Relaxed surfaces of Ni3GeSi5 (P3m1)

Miller indices refer to the conventional cell with roughly a = 3.8 Å, c = 9.4 Å. A slab's termination, or an adsorbate's site, needn't be the most stable one. Unless it was free, the lattice is the bulk crystal's, which may come from another functional.

A (0001) slab with H added as an adsorbate (Ge3HNi9Si15), relaxed in RPBE with the first 12 atoms held:
28
Lattice="0 6.7653 0 -5.8589 3.3826 0 0 0 21.9686" pbc="T T F"
Ge -1.953 1.128 5.731
Ge -3.906 4.51 5.731
Ge 0 4.51 5.731
Ni 0 0 6.698
Ni -1.953 3.383 6.698
Ni -3.906 6.765 6.698
Si -3.906 2.255 7.37
Si 0 2.255 7.37
Si -1.953 5.638 7.37
Si 0 0 8.977
Si -1.953 3.383 8.977
Si -3.906 6.765 8.977
Ni -3.909 2.257 9.772
Ni 0 2.252 9.772
Ni -1.95 5.639 9.772
Si -1.955 1.129 10.554
Si -3.904 4.512 10.554
Si 0 4.507 10.554
Si -3.909 2.257 12.194
Si 0 2.252 12.194
Si -1.95 5.639 12.194
Ni -1.963 1.133 12.849
Ni -3.896 4.516 12.849
Ni 0 4.499 12.849
Si 0 0 13.631
Si -1.953 3.383 13.608
Si -3.906 6.765 13.608
H 0 0 15.136

A (0001) slab with H added as an adsorbate (Ge3HNi9Si15), relaxed in RPBE with the first 15 atoms held:
28
Lattice="0 6.7653 0 -5.8589 3.3826 0 0 0 21.9686" pbc="T T F"
Si 0 0 5.87
Si -1.953 3.383 5.87
Si -3.906 6.765 5.87
Ni -1.953 1.128 6.578
Ni -3.906 4.51 6.578
Ni 0 4.51 6.578
Si -3.906 2.255 7.291
Si 0 2.255 7.291
Si -1.953 5.638 7.291
Si -1.953 1.128 8.906
Si -3.906 4.51 8.906
Si 0 4.51 8.906
Ni -3.906 2.255 9.682
Ni 0 2.255 9.682
Ni -1.953 5.638 9.682
Si -0.001 0 10.493
Si -1.953 3.382 10.493
Si -3.906 6.766 10.493
Si -0.02 2.267 12.101
Si -1.934 5.649 12.101
Si -3.907 8.998 12.101
Ni -5.857 3.385 12.758
Ni -1.957 3.385 12.759
Ni -3.907 6.762 12.758
Ge -3.907 4.511 13.707
Ge -1.954 1.128 13.781
Ge 0 4.511 13.781
H -3.912 4.514 15.274
